Relaxed structures from a DFT study of an adlayer of CO on Si-terminated tetragonal WSi2(112)

They can include metastable forms and reference structures, such as a clean host or a free molecule. Learned potentials proposed many of the starting structures, and made any amorphous part.

A slab (C6O6Si60W24), relaxed in rev-vdW-DF2 with the first 48 atoms held:
96
Lattice="12.8777 0 0 -3.2607 9.6582 0 0 0 25" pbc="T T F"
Si 3.079 3.092 6
Si 9.518 3.092 6
Si -0.154 6.311 6
Si 6.285 6.311 6
Si 3.051 9.531 6
Si 9.49 9.531 6
Si 5.51 2.3 6.67
Si 11.949 2.3 6.67
Si 2.276 5.519 6.67
Si 8.715 5.519 6.67
Si -0.957 8.739 6.67
Si 5.482 8.739 6.67
W 1.479 1.485 7.322
W 7.918 1.485 7.322
W 4.685 4.705 7.322
W 11.124 4.705 7.322
W 1.451 7.924 7.322
W 7.89 7.924 7.322
Si 3.887 0.671 7.973
Si 10.326 0.671 7.973
Si 0.654 3.89 7.973
Si 7.093 3.89 7.973
Si 3.86 7.109 7.973
Si 10.299 7.109 7.973
Si 3.085 3.098 8.643
Si 9.524 3.098 8.643
Si -0.148 6.317 8.643
Si 6.29 6.317 8.643
Si 3.057 9.537 8.643
Si 9.496 9.537 8.643
W 5.493 2.283 9.294
W 11.932 2.283 9.294
W 2.26 5.503 9.294
W 8.699 5.503 9.294
W -0.973 8.722 9.294
W 5.465 8.722 9.294
Si 1.462 1.468 9.946
Si 7.901 1.468 9.946
Si 4.668 4.688 9.946
Si 11.107 4.688 9.946
Si 1.435 7.907 9.946
Si 7.874 7.907 9.946
Si 3.893 0.676 10.616
Si 10.332 0.676 10.616
Si 0.66 3.896 10.616
Si 7.099 3.896 10.616
Si 3.866 7.115 10.616
Si 10.304 7.115 10.616
W 3.061 3.085 11.335
W -0.142 6.322 11.279
W 6.264 6.296 11.301
W 3.045 9.537 11.325
W 9.524 9.476 11.275
W 9.511 3.152 11.387
Si 12.02 2.196 11.879
Si 5.474 2.285 11.922
Si 8.635 5.59 11.851
Si 5.441 8.741 11.946
Si 2.244 5.492 12.037
Si -0.962 8.706 11.999
Si 11.244 4.777 12.446
Si 7.877 7.941 12.646
Si 1.474 1.426 12.732
Si 7.966 1.543 12.705
Si 4.647 4.692 12.707
Si 1.455 7.867 12.751
W 10.34 0.675 13.11
W 0.64 3.866 13.292
W 7.04 3.953 13.328
W 3.892 7.101 13.276
W 10.272 7.1 13.286
W 3.993 0.64 13.362
Si 6.312 6.328 13.833
Si 3.045 3.029 13.927
Si -0.256 6.337 13.907
Si 3.255 9.475 13.878
Si 9.345 9.628 13.878
Si 10.998 2.878 14.034
Si 9.393 4.631 13.969
Si 5.649 2.248 14.542
Si 5.939 8.566 14.574
Si -1.361 9.21 14.696
Si 1.883 5.862 14.784
C 9.476 7.13 15.135
Si 8.343 1.062 15.212
C 0.559 3.266 15.222
C 1.011 9.622 15.245
C 7.159 4.237 15.329
C 4.041 6.671 15.263
C 4.339 3.095 15.683
O 9.027 7.161 16.208
O 0.526 2.919 16.331
O 1.279 9.27 16.328
O 4.363 6.517 16.378
O 7.204 4.407 16.479
O 3.988 3.345 16.779

A slab (C6O6Si60W24), relaxed in rev-vdW-DF2 with the first 48 atoms held:
96
Lattice="12.8777 0 0 -3.2607 9.6582 0 0 0 25" pbc="T T F"
Si 3.079 3.092 6
Si 9.518 3.092 6
Si -0.154 6.311 6
Si 6.285 6.311 6
Si 3.051 9.531 6
Si 9.49 9.531 6
Si 5.51 2.3 6.67
Si 11.949 2.3 6.67
Si 2.276 5.519 6.67
Si 8.715 5.519 6.67
Si -0.957 8.739 6.67
Si 5.482 8.739 6.67
W 1.479 1.485 7.322
W 7.918 1.485 7.322
W 4.685 4.705 7.322
W 11.124 4.705 7.322
W 1.451 7.924 7.322
W 7.89 7.924 7.322
Si 3.887 0.671 7.973
Si 10.326 0.671 7.973
Si 0.654 3.89 7.973
Si 7.093 3.89 7.973
Si 3.86 7.109 7.973
Si 10.299 7.109 7.973
Si 3.085 3.098 8.643
Si 9.524 3.098 8.643
Si -0.148 6.317 8.643
Si 6.29 6.317 8.643
Si 3.057 9.537 8.643
Si 9.496 9.537 8.643
W 5.493 2.283 9.294
W 11.932 2.283 9.294
W 2.26 5.503 9.294
W 8.699 5.503 9.294
W -0.973 8.722 9.294
W 5.465 8.722 9.294
Si 1.462 1.468 9.946
Si 7.901 1.468 9.946
Si 4.668 4.688 9.946
Si 11.107 4.688 9.946
Si 1.435 7.907 9.946
Si 7.874 7.907 9.946
Si 3.893 0.676 10.616
Si 10.332 0.676 10.616
Si 0.66 3.896 10.616
Si 7.099 3.896 10.616
Si 3.866 7.115 10.616
Si 10.304 7.115 10.616
W 3.07 3.066 11.342
W 9.516 3.068 11.279
W -0.157 6.308 11.34
W 6.276 6.305 11.289
W 3.03 9.536 11.289
W 9.483 9.526 11.307
Si 5.458 8.744 11.848
Si 2.263 5.492 11.934
Si 5.491 2.279 12.027
Si 11.941 2.28 12.044
Si 8.678 5.481 12.003
Si -0.972 8.723 11.963
Si 11.124 4.694 12.517
Si 1.505 7.903 12.649
Si 7.882 7.891 12.624
Si 1.446 1.53 12.65
Si 7.904 1.481 12.721
Si 4.695 4.669 12.697
W 3.905 7.147 13.178
W 10.283 7.125 13.232
W 3.91 0.661 13.333
W 10.334 0.669 13.302
W 7.125 3.916 13.26
W 0.669 3.99 13.307
Si 9.554 3.124 13.812
Si 9.5 9.589 13.837
Si 6.253 6.207 13.852
Si -0.072 6.367 13.942
Si 3.177 9.483 13.86
Si 3.113 3.007 13.999
Si 5.786 8.466 14.396
Si 2.734 5.354 14.452
Si -0.888 8.502 14.562
Si 5.991 2.079 14.785
Si 10.986 4.846 14.898
C 9.365 7.171 15.014
C 4.433 0.039 15.177
C 10.694 1.15 15.222
C 7.544 4.226 15.207
Si 1.662 0.98 15.277
C 0.542 3.702 15.322
O 8.865 7.253 16.069
C 5.899 8.057 16.216
O 10.891 1.377 16.348
O 7.765 4.408 16.337
O 1.367 9.32 16.274
O 0.576 3.668 16.485
O 5.916 7.82 17.338

A slab (C6O6Si60W24), relaxed in rev-vdW-DF2 with the first 48 atoms held:
96
Lattice="12.8777 0 0 -3.2607 9.6582 0 0 0 25" pbc="T T F"
Si 3.079 3.092 6
Si 9.518 3.092 6
Si -0.154 6.311 6
Si 6.285 6.311 6
Si 3.051 9.531 6
Si 9.49 9.531 6
Si 5.51 2.3 6.67
Si 11.949 2.3 6.67
Si 2.276 5.519 6.67
Si 8.715 5.519 6.67
Si -0.957 8.739 6.67
Si 5.482 8.739 6.67
W 1.479 1.485 7.322
W 7.918 1.485 7.322
W 4.685 4.705 7.322
W 11.124 4.705 7.322
W 1.451 7.924 7.322
W 7.89 7.924 7.322
Si 3.887 0.671 7.973
Si 10.326 0.671 7.973
Si 0.654 3.89 7.973
Si 7.093 3.89 7.973
Si 3.86 7.109 7.973
Si 10.299 7.109 7.973
Si 3.085 3.098 8.643
Si 9.524 3.098 8.643
Si -0.148 6.317 8.643
Si 6.29 6.317 8.643
Si 3.057 9.537 8.643
Si 9.496 9.537 8.643
W 5.493 2.283 9.294
W 11.932 2.283 9.294
W 2.26 5.503 9.294
W 8.699 5.503 9.294
W -0.973 8.722 9.294
W 5.465 8.722 9.294
Si 1.462 1.468 9.946
Si 7.901 1.468 9.946
Si 4.668 4.688 9.946
Si 11.107 4.688 9.946
Si 1.435 7.907 9.946
Si 7.874 7.907 9.946
Si 3.893 0.676 10.616
Si 10.332 0.676 10.616
Si 0.66 3.896 10.616
Si 7.099 3.896 10.616
Si 3.866 7.115 10.616
Si 10.304 7.115 10.616
W 3.069 3.084 11.307
W 9.544 3.069 11.323
W -0.185 6.314 11.325
W 6.281 6.319 11.297
W 3.018 9.54 11.278
W 9.503 9.517 11.33
Si 8.684 5.518 11.929
Si -0.942 8.707 11.921
Si 5.487 2.29 11.971
Si 11.952 2.294 12.007
Si 5.448 8.738 12.038
Si 2.26 5.502 12.075
Si 7.883 1.503 12.574
Si 11.138 4.671 12.649
Si 1.496 1.507 12.677
Si 4.678 4.749 12.669
Si 1.452 7.923 12.69
Si 7.886 7.919 12.683
W 7.118 3.943 13.114
W 10.379 0.691 13.204
W 3.845 7.175 13.172
W 3.907 0.663 13.255
W 0.694 3.897 13.306
W 10.283 7.112 13.323
Si 3.153 3.065 13.89
Si -0.211 6.239 13.91
Si 6.14 6.535 13.893
Si 3.13 9.537 13.877
Si 9.48 9.631 13.893
Si 9.374 2.88 14.124
Si 8.976 5.155 14.435
Si -1.059 8.94 14.463
Si 11.902 2.376 14.702
Si 7.259 1.96 15.039
Si 5.435 3.545 14.992
C 6.63 9.567 15.011
C 3.468 6.758 15.116
C 4.196 0.739 15.246
C 1.089 4.186 15.272
C 9.884 7.327 15.288
C -0.106 7.622 15.548
Si 6.969 5.295 15.668
O 6.396 9.162 16.07
O 3.312 6.534 16.24
O 4.292 0.75 16.409
O 1.268 4.321 16.411
O 9.693 7.496 16.428
O 0.247 7.362 16.643

A slab (C6O6Si60W24), relaxed in rev-vdW-DF2 with the first 48 atoms held:
96
Lattice="12.8777 0 0 -3.2607 9.6582 0 0 0 25" pbc="T T F"
Si 3.079 3.092 6
Si 9.518 3.092 6
Si -0.154 6.311 6
Si 6.285 6.311 6
Si 3.051 9.531 6
Si 9.49 9.531 6
Si 5.51 2.3 6.67
Si 11.949 2.3 6.67
Si 2.276 5.519 6.67
Si 8.715 5.519 6.67
Si -0.957 8.739 6.67
Si 5.482 8.739 6.67
W 1.479 1.485 7.322
W 7.918 1.485 7.322
W 4.685 4.705 7.322
W 11.124 4.705 7.322
W 1.451 7.924 7.322
W 7.89 7.924 7.322
Si 3.887 0.671 7.973
Si 10.326 0.671 7.973
Si 0.654 3.89 7.973
Si 7.093 3.89 7.973
Si 3.86 7.109 7.973
Si 10.299 7.109 7.973
Si 3.085 3.098 8.643
Si 9.524 3.098 8.643
Si -0.148 6.317 8.643
Si 6.29 6.317 8.643
Si 3.057 9.537 8.643
Si 9.496 9.537 8.643
W 5.493 2.283 9.294
W 11.932 2.283 9.294
W 2.26 5.503 9.294
W 8.699 5.503 9.294
W -0.973 8.722 9.294
W 5.465 8.722 9.294
Si 1.462 1.468 9.946
Si 7.901 1.468 9.946
Si 4.668 4.688 9.946
Si 11.107 4.688 9.946
Si 1.435 7.907 9.946
Si 7.874 7.907 9.946
Si 3.893 0.676 10.616
Si 10.332 0.676 10.616
Si 0.66 3.896 10.616
Si 7.099 3.896 10.616
Si 3.866 7.115 10.616
Si 10.304 7.115 10.616
W 3.076 3.052 11.294
W 9.51 3.073 11.309
W -0.166 6.316 11.343
W 6.296 6.271 11.28
W 9.483 9.537 11.336
W 3.008 9.569 11.372
Si 5.459 2.333 11.854
Si -0.956 8.716 11.911
Si 11.929 2.273 11.958
Si 2.252 5.503 12.022
Si 8.68 5.503 12.013
Si 5.465 8.682 12.022
Si 4.684 4.704 12.534
Si 8.01 1.42 12.568
Si 11.091 4.727 12.581
Si 1.461 1.48 12.688
Si 1.49 7.873 12.667
Si 7.866 7.913 12.71
W 3.959 7.057 13.122
W 10.317 7.165 13.217
W 10.324 0.722 13.309
W 0.671 3.913 13.267
W 7.114 3.877 13.318
W 3.842 0.719 13.353
Si 3.141 3.179 13.832
Si 9.563 3.203 13.826
Si 6.359 6.244 13.841
Si 9.438 9.489 13.925
Si -0.298 6.201 14.011
Si 6.133 1.72 14.135
Si 3.006 9.096 14.114
Si -1.034 8.773 14.484
Si -0.61 2.082 14.584
Si 5.824 8.309 14.815
Si 4.363 5.082 14.935
C 1.334 4.299 15.116
C 9.562 6.782 15.056
C 9.671 1.077 15.182
Si 11.368 4.188 15.239
C 3.79 0.979 15.344
C 7.513 4.042 15.297
C 0.021 7.58 15.589
O 9.151 6.658 16.133
O 1.588 4.49 16.244
O 9.327 1.355 16.268
O 7.701 4.12 16.438
O 3.779 1.128 16.499
O 0.562 7.428 16.628

A slab (C8O8Si60W24), relaxed in rev-vdW-DF2 with the first 48 atoms held:
100
Lattice="12.8777 0 0 -3.2607 9.6582 0 0 0 25" pbc="T T F"
Si 3.079 3.092 6
Si 9.518 3.092 6
Si -0.154 6.311 6
Si 6.285 6.311 6
Si 3.051 9.531 6
Si 9.49 9.531 6
Si 5.51 2.3 6.67
Si 11.949 2.3 6.67
Si 2.276 5.519 6.67
Si 8.715 5.519 6.67
Si -0.957 8.739 6.67
Si 5.482 8.739 6.67
W 1.479 1.485 7.322
W 7.918 1.485 7.322
W 4.685 4.705 7.322
W 11.124 4.705 7.322
W 1.451 7.924 7.322
W 7.89 7.924 7.322
Si 3.887 0.671 7.973
Si 10.326 0.671 7.973
Si 0.654 3.89 7.973
Si 7.093 3.89 7.973
Si 3.86 7.109 7.973
Si 10.299 7.109 7.973
Si 3.085 3.098 8.643
Si 9.524 3.098 8.643
Si -0.148 6.317 8.643
Si 6.29 6.317 8.643
Si 3.057 9.537 8.643
Si 9.496 9.537 8.643
W 5.493 2.283 9.294
W 11.932 2.283 9.294
W 2.26 5.503 9.294
W 8.699 5.503 9.294
W -0.973 8.722 9.294
W 5.465 8.722 9.294
Si 1.462 1.468 9.946
Si 7.901 1.468 9.946
Si 4.668 4.688 9.946
Si 11.107 4.688 9.946
Si 1.435 7.907 9.946
Si 7.874 7.907 9.946
Si 3.893 0.676 10.616
Si 10.332 0.676 10.616
Si 0.66 3.896 10.616
Si 7.099 3.896 10.616
Si 3.866 7.115 10.616
Si 10.304 7.115 10.616
W 3.072 3.053 11.331
W 9.54 3.094 11.264
W 6.27 6.314 11.292
W 3.038 9.529 11.287
W 9.466 9.516 11.264
W -0.159 6.326 11.353
Si 5.493 2.276 11.943
Si 8.721 5.502 11.893
Si -1.061 8.813 11.853
Si 11.945 2.302 12.012
Si 2.255 5.461 11.977
Si 5.492 8.73 12.025
Si 1.609 7.85 12.487
Si 7.931 1.469 12.674
Si 4.691 4.686 12.671
Si 7.862 7.976 12.705
Si 1.434 1.377 12.814
Si 11.162 4.733 12.802
W 7.112 3.911 13.133
W 10.344 0.734 13.187
W 3.938 0.608 13.284
W 3.898 7.13 13.262
W 10.214 7.147 13.287
W 0.766 3.865 13.37
Si 9.442 3.141 13.808
Si -0.271 7.695 13.835
Si 3.089 9.407 13.848
Si 3.213 2.923 13.927
Si 6.256 6.31 13.871
Si 9.444 9.62 13.898
Si 6.071 1.931 14.54
Si 8.477 5.67 14.494
Si 2.445 5.501 14.569
Si 11.486 2.65 14.843
C 9.748 0.227 15.048
Si -0.081 5.641 14.996
C 1.073 2.954 15.143
C 3.691 4.225 15.134
C 3.517 0.387 15.246
C 4.195 7.386 15.246
C 10.267 7.467 15.282
Si 6.332 4.026 15.537
O 4.729 4.475 15.944
O 6.184 9.649 16.14
O 1.281 2.508 16.206
C 7.838 5.154 16.329
C 1.234 5.959 16.336
O 3.313 0.263 16.381
O 4.308 7.521 16.395
O -2.56 7.646 16.433
O 8.239 5.324 17.433
O 1.589 6.322 17.393

A slab (C8O8Si60W24), relaxed in rev-vdW-DF2 with the first 48 atoms held:
100
Lattice="12.8777 0 0 -3.2607 9.6582 0 0 0 25" pbc="T T F"
Si 3.079 3.092 6
Si 9.518 3.092 6
Si -0.154 6.311 6
Si 6.285 6.311 6
Si 3.051 9.531 6
Si 9.49 9.531 6
Si 5.51 2.3 6.67
Si 11.949 2.3 6.67
Si 2.276 5.519 6.67
Si 8.715 5.519 6.67
Si -0.957 8.739 6.67
Si 5.482 8.739 6.67
W 1.479 1.485 7.322
W 7.918 1.485 7.322
W 4.685 4.705 7.322
W 11.124 4.705 7.322
W 1.451 7.924 7.322
W 7.89 7.924 7.322
Si 3.887 0.671 7.973
Si 10.326 0.671 7.973
Si 0.654 3.89 7.973
Si 7.093 3.89 7.973
Si 3.86 7.109 7.973
Si 10.299 7.109 7.973
Si 3.085 3.098 8.643
Si 9.524 3.098 8.643
Si -0.148 6.317 8.643
Si 6.29 6.317 8.643
Si 3.057 9.537 8.643
Si 9.496 9.537 8.643
W 5.493 2.283 9.294
W 11.932 2.283 9.294
W 2.26 5.503 9.294
W 8.699 5.503 9.294
W -0.973 8.722 9.294
W 5.465 8.722 9.294
Si 1.462 1.468 9.946
Si 7.901 1.468 9.946
Si 4.668 4.688 9.946
Si 11.107 4.688 9.946
Si 1.435 7.907 9.946
Si 7.874 7.907 9.946
Si 3.893 0.676 10.616
Si 10.332 0.676 10.616
Si 0.66 3.896 10.616
Si 7.099 3.896 10.616
Si 3.866 7.115 10.616
Si 10.304 7.115 10.616
W 3.092 3.079 11.31
W 9.507 3.087 11.307
W -0.14 6.324 11.308
W 6.266 6.308 11.324
W 3.042 9.507 11.265
W 9.476 9.537 11.31
Si 11.953 2.302 11.868
Si 2.268 5.454 11.939
Si -1.024 8.79 11.859
Si 8.694 5.518 11.974
Si 5.457 8.739 12.038
Si 5.492 2.248 12.085
Si 11.124 4.691 12.527
Si 1.549 7.944 12.505
Si 4.75 4.632 12.607
Si 1.463 1.457 12.7
Si 7.921 7.95 12.704
Si 7.937 1.433 12.762
W 10.404 0.759 13.247
W 0.649 3.906 13.171
W 10.348 7.1 13.153
W 3.859 0.651 13.274
W 7.147 3.896 13.258
W 3.829 7.06 13.319
Si 6.24 6.567 13.838
Si 6.315 0.011 13.857
Si 2.984 3.041 13.889
Si 9.557 3.109 13.868
Si -0.31 7.96 14.038
Si 9.521 9.376 13.961
Si -0.522 2.046 14.417
Si 1.617 6.074 14.395
Si -0.777 5.601 14.507
Si 9.367 5.417 14.79
C 6.899 2.865 14.966
Si 4.069 4.895 14.983
C 9.922 0.139 15.11
C 3.949 7.786 15.196
C 3.861 0.845 15.29
Si 7.163 5.382 15.532
O 6.797 2.255 15.959
C 2.391 5.343 16.03
C 10.907 5.204 16.055
O 6.465 9.48 16.206
C -0.378 1.861 16.271
O 4.002 8.008 16.341
O 3.847 0.932 16.447
C 5.455 4.842 16.405
O 11.024 5.06 17.229
O 2.098 5.174 17.171
O -0.145 1.854 17.396
O 5.222 4.537 17.534

A slab (C8O8Si60W24), relaxed in rev-vdW-DF2 with the first 48 atoms held:
100
Lattice="12.8777 0 0 -3.2607 9.6582 0 0 0 25" pbc="T T F"
Si 3.079 3.092 6
Si 9.518 3.092 6
Si -0.154 6.311 6
Si 6.285 6.311 6
Si 3.051 9.531 6
Si 9.49 9.531 6
Si 5.51 2.3 6.67
Si 11.949 2.3 6.67
Si 2.276 5.519 6.67
Si 8.715 5.519 6.67
Si -0.957 8.739 6.67
Si 5.482 8.739 6.67
W 1.479 1.485 7.322
W 7.918 1.485 7.322
W 4.685 4.705 7.322
W 11.124 4.705 7.322
W 1.451 7.924 7.322
W 7.89 7.924 7.322
Si 3.887 0.671 7.973
Si 10.326 0.671 7.973
Si 0.654 3.89 7.973
Si 7.093 3.89 7.973
Si 3.86 7.109 7.973
Si 10.299 7.109 7.973
Si 3.085 3.098 8.643
Si 9.524 3.098 8.643
Si -0.148 6.317 8.643
Si 6.29 6.317 8.643
Si 3.057 9.537 8.643
Si 9.496 9.537 8.643
W 5.493 2.283 9.294
W 11.932 2.283 9.294
W 2.26 5.503 9.294
W 8.699 5.503 9.294
W -0.973 8.722 9.294
W 5.465 8.722 9.294
Si 1.462 1.468 9.946
Si 7.901 1.468 9.946
Si 4.668 4.688 9.946
Si 11.107 4.688 9.946
Si 1.435 7.907 9.946
Si 7.874 7.907 9.946
Si 3.893 0.676 10.616
Si 10.332 0.676 10.616
Si 0.66 3.896 10.616
Si 7.099 3.896 10.616
Si 3.866 7.115 10.616
Si 10.304 7.115 10.616
W 3.084 3.049 11.298
W 9.533 3.103 11.294
W 6.268 6.315 11.294
W 3.034 9.523 11.288
W 9.479 9.528 11.306
W -0.165 6.33 11.352
Si 11.949 2.308 11.904
Si 8.712 5.502 11.901
Si -1.037 8.797 11.897
Si 5.472 2.277 11.964
Si 2.269 5.47 11.95
Si 5.473 8.727 12.032
Si 1.58 7.868 12.521
Si 1.451 1.46 12.703
Si 7.942 1.482 12.698
Si 4.675 4.655 12.695
Si 7.828 7.95 12.691
Si 11.149 4.761 12.773
W 7.113 3.903 13.141
W 10.362 0.736 13.185
W 0.729 3.872 13.211
W 3.924 0.628 13.271
W 3.885 7.114 13.262
W 10.194 7.159 13.293
Si 3.089 9.402 13.846
Si 9.525 3.153 13.894
Si 6.243 6.297 13.877
Si -0.276 7.512 13.873
Si 9.392 9.527 13.923
Si 2.988 2.881 14.045
Si 6.046 1.924 14.529
Si 11.872 2.491 14.473
Si 2.445 5.413 14.512
Si 8.485 5.625 14.499
C 9.808 0.176 15.041
Si 0.03 5.431 15.076
C 3.471 0.374 15.22
C 3.636 4.16 15.193
C 10.33 7.333 15.299
C 4.148 7.357 15.252
Si 6.298 4.013 15.534
C -0.182 1.2 15.672
O 4.696 4.428 15.976
O 6.282 9.556 16.134
C 7.8 5.148 16.336
O 3.242 0.253 16.352
C 1.25 5.818 16.418
O 4.254 7.495 16.402
O -2.455 7.442 16.455
O 0.092 0.904 16.777
O 8.176 5.336 17.446
O 1.676 6.129 17.461

A slab (C8O8Si60W24), relaxed in rev-vdW-DF2 with the first 48 atoms held:
100
Lattice="12.8777 0 0 -3.2607 9.6582 0 0 0 25" pbc="T T F"
Si 3.079 3.092 6
Si 9.518 3.092 6
Si -0.154 6.311 6
Si 6.285 6.311 6
Si 3.051 9.531 6
Si 9.49 9.531 6
Si 5.51 2.3 6.67
Si 11.949 2.3 6.67
Si 2.276 5.519 6.67
Si 8.715 5.519 6.67
Si -0.957 8.739 6.67
Si 5.482 8.739 6.67
W 1.479 1.485 7.322
W 7.918 1.485 7.322
W 4.685 4.705 7.322
W 11.124 4.705 7.322
W 1.451 7.924 7.322
W 7.89 7.924 7.322
Si 3.887 0.671 7.973
Si 10.326 0.671 7.973
Si 0.654 3.89 7.973
Si 7.093 3.89 7.973
Si 3.86 7.109 7.973
Si 10.299 7.109 7.973
Si 3.085 3.098 8.643
Si 9.524 3.098 8.643
Si -0.148 6.317 8.643
Si 6.29 6.317 8.643
Si 3.057 9.537 8.643
Si 9.496 9.537 8.643
W 5.493 2.283 9.294
W 11.932 2.283 9.294
W 2.26 5.503 9.294
W 8.699 5.503 9.294
W -0.973 8.722 9.294
W 5.465 8.722 9.294
Si 1.462 1.468 9.946
Si 7.901 1.468 9.946
Si 4.668 4.688 9.946
Si 11.107 4.688 9.946
Si 1.435 7.907 9.946
Si 7.874 7.907 9.946
Si 3.893 0.676 10.616
Si 10.332 0.676 10.616
Si 0.66 3.896 10.616
Si 7.099 3.896 10.616
Si 3.866 7.115 10.616
Si 10.304 7.115 10.616
W 3.097 3.089 11.28
W 9.509 3.105 11.32
W -0.17 6.309 11.321
W 6.271 6.294 11.313
W 3.045 9.525 11.293
W 9.48 9.51 11.303
Si 5.499 2.307 11.845
Si 11.936 2.306 11.894
Si 8.699 5.521 11.923
Si 2.249 5.527 11.95
Si -0.969 8.715 12.031
Si 5.465 8.725 12.022
Si 7.934 1.454 12.632
Si 1.497 1.473 12.662
Si 4.705 4.712 12.657
Si 11.141 4.693 12.662
Si 7.85 7.939 12.745
Si 1.359 7.896 12.818
W 0.68 3.894 13.129
W 10.389 0.73 13.21
W 3.941 0.752 13.243
W 7.133 3.889 13.24
W 3.803 7.144 13.266
W 10.265 7.128 13.284
Si 3.032 9.47 13.821
Si 9.434 2.935 13.927
Si 3.055 3.038 13.864
Si 6.151 6.608 13.902
Si 9.545 9.508 13.871
Si -0.239 6.328 13.977
Si 5.803 2.103 14.403
Si -0.488 2.132 14.471
Si 8.743 5.526 14.525
Si 2.58 5.213 14.563
C 3.377 0.14 15.082
C 9.929 0.096 15.068
C 3.975 7.478 15.247
C 9.917 4.243 15.331
C -2.316 7.415 15.26
Si 6.364 4.85 15.46
Si 0.529 4.747 15.562
C 6.139 1.494 16.134
O 6.433 9.423 16.154
O -0.14 9.505 16.173
C -0.109 2.748 16.345
O 10.598 4.126 16.324
C 7.712 5.877 16.359
O -2.191 7.526 16.41
O 4.058 7.631 16.399
O 6.319 1.147 17.216
O 8.092 6.401 17.337
O 0.109 2.282 17.398

A slab (C8O8Si60W24), relaxed in rev-vdW-DF2 with the first 48 atoms held:
100
Lattice="12.8777 0 0 -3.2607 9.6582 0 0 0 25" pbc="T T F"
Si 3.079 3.092 6
Si 9.518 3.092 6
Si -0.154 6.311 6
Si 6.285 6.311 6
Si 3.051 9.531 6
Si 9.49 9.531 6
Si 5.51 2.3 6.67
Si 11.949 2.3 6.67
Si 2.276 5.519 6.67
Si 8.715 5.519 6.67
Si -0.957 8.739 6.67
Si 5.482 8.739 6.67
W 1.479 1.485 7.322
W 7.918 1.485 7.322
W 4.685 4.705 7.322
W 11.124 4.705 7.322
W 1.451 7.924 7.322
W 7.89 7.924 7.322
Si 3.887 0.671 7.973
Si 10.326 0.671 7.973
Si 0.654 3.89 7.973
Si 7.093 3.89 7.973
Si 3.86 7.109 7.973
Si 10.299 7.109 7.973
Si 3.085 3.098 8.643
Si 9.524 3.098 8.643
Si -0.148 6.317 8.643
Si 6.29 6.317 8.643
Si 3.057 9.537 8.643
Si 9.496 9.537 8.643
W 5.493 2.283 9.294
W 11.932 2.283 9.294
W 2.26 5.503 9.294
W 8.699 5.503 9.294
W -0.973 8.722 9.294
W 5.465 8.722 9.294
Si 1.462 1.468 9.946
Si 7.901 1.468 9.946
Si 4.668 4.688 9.946
Si 11.107 4.688 9.946
Si 1.435 7.907 9.946
Si 7.874 7.907 9.946
Si 3.893 0.676 10.616
Si 10.332 0.676 10.616
Si 0.66 3.896 10.616
Si 7.099 3.896 10.616
Si 3.866 7.115 10.616
Si 10.304 7.115 10.616
W 3.075 3.098 11.283
W 9.495 3.093 11.304
W -0.155 6.297 11.298
W 6.267 6.318 11.329
W 3.048 9.488 11.25
W 9.48 9.536 11.303
Si 11.964 2.293 11.945
Si 2.257 5.501 11.926
Si 5.482 2.244 12.037
Si 8.668 5.516 12.043
Si 5.457 8.747 12.048
Si -0.964 8.734 12.058
Si 4.67 4.684 12.461
Si 11.119 4.7 12.558
Si 7.913 1.418 12.744
Si 1.5 1.486 12.658
Si 1.46 7.957 12.681
Si 7.906 7.956 12.658
W 3.9 0.687 13.187
W 0.673 3.911 13.191
W 10.339 7.13 13.23
W 10.409 0.785 13.256
W 7.046 3.901 13.28
W 3.862 7.085 13.323
Si 6.299 0.023 13.832
Si 9.474 3.122 13.842
Si 3.038 2.994 13.948
Si -0.195 6.362 13.889
Si 6.266 6.541 13.859
Si 9.461 9.452 13.881
Si 2.02 5.707 14.537
Si 12.062 2.369 14.649
Si 4.758 4.681 14.821
C 6.932 2.842 14.986
Si 10.121 5.178 14.965
C 9.982 0.147 15.132
C 0.482 9.646 15.089
C -2.278 7.662 15.154
C 3.929 7.793 15.22
Si 7.735 5.39 15.265
C 0.376 1.087 15.405
Si -0.476 4.51 15.563
O 6.882 2.265 16.002
O 0.476 9.231 16.169
O 6.534 9.462 16.22
C 1.267 5.317 16.34
O -2.147 7.859 16.3
O 1.065 0.957 16.364
O 3.983 8.028 16.36
C 6.192 5.179 16.484
O 1.677 5.385 17.45
O 5.932 5.227 17.625
